Relaxed surfaces of InCr2Na2S6 (C2/m)

Miller indices refer to the conventional cell with roughly a = 6.2 Å, b = 10.7 Å, c = 7.0 Å, beta = 107.1°. A slab's termination, or an adsorbate's site, needn't be the most stable one. Unless it was free, the lattice is the bulk crystal's, which may come from another functional.

A (001) slab with H added as an adsorbate (4 Cr, 1 H, 2 In, 4 Na and 12 S atoms, net moment 11 μB), relaxed in r2SCAN with the first 12 atoms held:
23
Lattice="6.1321 0 0 3.066 5.426 0 0 0 28.2409" pbc="T T F"
Na 8.183 3.77 6.533
S 0.257 0.015 8.153
S 3.076 1.943 8.154
S 6.105 3.456 8.154
Cr 1.09 1.808 9.529
Cr 4.146 3.628 9.532
In 7.214 5.423 9.506
S 1.946 0.005 10.904
S 5.229 1.953 10.88
S 2.167 3.471 10.883
Na 3.164 1.742 12.873
Na 6.224 3.684 12.868
S 4.086 3.462 14.82
S 4.309 0.091 14.938
S 7.231 2.022 14.947
In 5.106 5.345 16.043
Cr 5.261 1.906 16.267
Cr 2.137 3.735 16.274
S 6.148 0.096 17.611
S 6.29 3.669 17.627
S 3.324 2.139 17.811
H 3.887 3.112 18.555
Na 1.077 1.803 19.233

A (001) slab with H added as an adsorbate (4 Cr, 1 H, 2 In, 4 Na and 12 S atoms, net moment 11 μB), relaxed in r2SCAN with the first 12 atoms held:
23
Lattice="6.1321 0 0 3.066 5.426 0 0 0 28.2409" pbc="T T F"
Na 8.183 3.77 6.533
S 0.257 0.015 8.153
S 3.076 1.943 8.154
S 6.105 3.456 8.154
Cr 1.09 1.808 9.529
Cr 4.146 3.628 9.532
In 7.214 5.423 9.506
S 1.946 0.005 10.904
S 5.229 1.953 10.88
S 2.167 3.471 10.883
Na 3.164 1.742 12.873
Na 6.224 3.684 12.868
S 7.152 1.977 14.849
S 7.423 5.336 14.908
S 4.163 3.387 14.956
In 2.086 0.067 15.999
Cr 5.214 1.679 16.294
Cr 2.19 3.538 16.282
S 3.238 1.777 17.626
S 3.122 5.279 17.624
S 6.381 3.205 17.851
H 5.509 4.198 18.125
Na 1.343 1.321 19.381

A (001) slab with OH added as an adsorbate (4 Cr, 1 H, 2 In, 4 Na, 1 O and 12 S atoms, net moment 11 μB), relaxed in r2SCAN with the first 12 atoms held:
24
Lattice="6.1321 0 0 3.066 5.426 0 0 0 28.2409" pbc="T T F"
Na 8.183 3.77 6.533
S 0.257 0.015 8.153
S 3.076 1.943 8.154
S 6.105 3.456 8.154
Cr 1.09 1.808 9.529
Cr 4.146 3.628 9.532
In 7.214 5.423 9.506
S 1.946 0.005 10.904
S 5.229 1.953 10.88
S 2.167 3.471 10.883
Na 3.164 1.742 12.873
Na 6.224 3.684 12.868
S 7.505 5.398 14.761
S 1.084 1.885 14.877
S 4.131 3.538 14.917
In 2.353 0.002 16.106
Cr 5.21 1.843 16.186
Cr 2.103 3.547 16.224
S 9.116 5.4 17.477
S 3.263 1.871 17.637
S 6.268 3.499 17.6
H 4.663 0.654 18.969
O 5.529 0.201 19.095
Na 1.177 1.724 19.26

A (001) slab (4 Cr, 2 In, 4 Na and 12 S atoms, net moment 10.1 μB), relaxed in r2SCAN with the first 12 atoms held:
22
Lattice="6.1321 0 0 3.066 5.426 0 0 0 28.2409" pbc="T T F"
Na 8.183 3.77 6.533
S 0.257 0.015 8.153
S 3.076 1.943 8.154
S 6.105 3.456 8.154
Cr 1.09 1.808 9.529
Cr 4.146 3.628 9.532
In 7.214 5.423 9.506
S 1.946 0.005 10.904
S 5.229 1.953 10.88
S 2.167 3.471 10.883
Na 3.164 1.742 12.873
Na 6.224 3.684 12.868
S 7.439 5.418 14.838
S 7.219 1.952 14.858
S 4.157 3.47 14.862
In 2.174 0 16.233
Cr 5.244 1.797 16.211
Cr 2.165 3.615 16.215
S 3.281 1.967 17.588
S 6.311 3.477 17.589
S 9.128 5.407 17.587
Na 1.204 1.649 19.21
